Relaxed structures: In0.5625Al0.4375P/GaP0.5625Sb0.4375 on InP(001)

Each layer is strained to the substrate's lattice, and an alloy is one quasirandom cell.

A superlattice of the two layers (Al11Ga24In13P39Sb9), relaxed in r2SCAN:
96
Lattice="8.3226 0 0 0 8.3226 0 0 0 33.1759" pbc="T T T"
In 0.015 4.162 0.636
In 8.298 8.31 0.633
In 4.193 0.102 0.721
Al 4.16 4.05 0.741
P 2.164 4.224 2.038
P 6.173 4.13 2.074
P 2.063 8.237 2.137
P 6.268 0.015 2.228
Al 6.252 2.123 3.441
Al 2.099 6.193 3.391
Al 6.228 6.187 3.384
In 2.067 2.108 3.485
P 8.319 6.122 4.644
P 4.169 6.138 4.664
P 4.285 2.172 4.799
P 8.196 2.179 4.824
Al 4.198 4.194 6.085
Al 8.289 4.201 6.095
In 4.202 8.277 6.104
In 8.28 8.263 6.12
P 2.086 4.167 7.303
P 6.24 4.284 7.421
P 2.093 -0.001 7.518
P 6.226 8.212 7.639
In 2.103 2.147 8.898
In 6.226 2.144 8.898
In 2.103 6.181 8.898
Al 6.227 6.189 8.896
P 8.209 6.216 10.219
P 0 2.094 10.342
P 4.284 6.116 10.303
P 4.167 2.197 10.426
Al 4.206 4.199 11.748
In 4.198 8.277 11.728
In 8.281 8.277 11.74
In 8.268 4.197 11.768
P 2.186 4.297 13.037
P 6.126 4.169 13.22
P 2.084 8.202 13.163
P 6.232 8.317 13.291
In 2.118 2.134 14.416
Al 6.211 2.096 14.505
Al 2.099 6.199 14.467
Al 6.218 6.229 14.518
P 0.015 6.201 15.739
P 8.252 2.12 15.762
P 4.139 6.22 15.793
P 4.235 2.098 15.867
Ga 0.095 0.016 16.964
Ga 8.31 4.147 17.094
Ga 4.047 8.303 17.058
Ga 4.171 4.177 17.151
P 2.04 0.02 18.355
P 2.054 4.147 18.37
P 6.271 4.158 18.469
Sb 6.267 8.309 18.467
Ga 1.974 6.237 19.607
Ga 2.058 2.097 19.692
Ga 6.252 2.208 19.88
Ga 6.396 6.093 19.856
P 0.069 2.111 21.081
P 4.078 2.114 21.083
P 0.105 6.216 21.101
Sb 4.102 6.229 21.164
Ga 0.133 0.019 22.365
Ga 0.162 4.15 22.396
Ga 4.002 0.19 22.513
Ga 3.981 3.989 22.546
P 2.022 0.057 23.86
Sb 6.276 0.066 23.876
P 2.02 4.112 23.875
Sb 6.279 4.11 23.886
Ga 2.058 6.226 25.091
Ga 1.938 2.107 25.244
Ga 6.235 6.256 25.362
Ga 6.44 2.082 25.528
P 0.11 2.102 26.816
Sb 4.109 2.095 26.788
Sb 0.072 6.241 26.807
Sb 4.067 6.221 26.799
Ga 0.175 0.171 28.209
Ga 3.954 0.009 28.326
Ga 0.059 4.011 28.279
Ga 4.125 4.142 28.417
Sb 6.257 0.041 29.61
P 6.296 4.094 29.609
P 2.033 0.056 29.714
P 2.041 4.123 29.681
Ga 6.405 6.085 30.921
Ga 1.944 6.231 30.916
Ga 2.08 2.117 31.062
Ga 6.232 2.21 31.109
P 0.007 2.092 32.336
Sb 4.179 6.142 32.324
P 0.004 6.219 32.296
P 4.147 2.199 32.417
